Relaxed structures: Au3In with Pt on 2 of 18 Au sites

The cell and atoms relaxed within their starting symmetry. The learned potential PET-MAD chose the sites of any additives.

The crystal (Au16In6Pt2), relaxed in r2SCAN:
24
Lattice="7.0572 0.004 0.0216 3.2325 6.8219 -0.0076 0.6274 1.4337 9.0329" pbc="T T T"
Au 4.472 4.994 0.254
Au 2.23 3.179 0.428
In 6.428 2.826 1.02
Au 4.146 1.012 1.299
Au 1.288 0.682 1.732
In 9.299 5.619 2.088
Au 6.433 5.318 2.518
Au 4.201 3.461 2.755
Au 8.428 3.108 3.305
Au 6.134 1.298 3.554
In 3.329 0.937 4.128
Au 4.205 5.977 4.251
Pt 8.306 5.605 4.738
In 6.144 3.801 5.051
Au 3.224 3.554 5.52
Au 0.98 1.639 5.776
Pt 5.084 1.447 6.261
Au 6.091 6.31 6.565
In 3.025 6.129 6.878
Au 8.008 4.176 7.301
Au 5.127 3.892 7.79
In 2.92 2.034 7.999
Au 7.039 1.724 8.567
Au 7.997 6.75 8.801
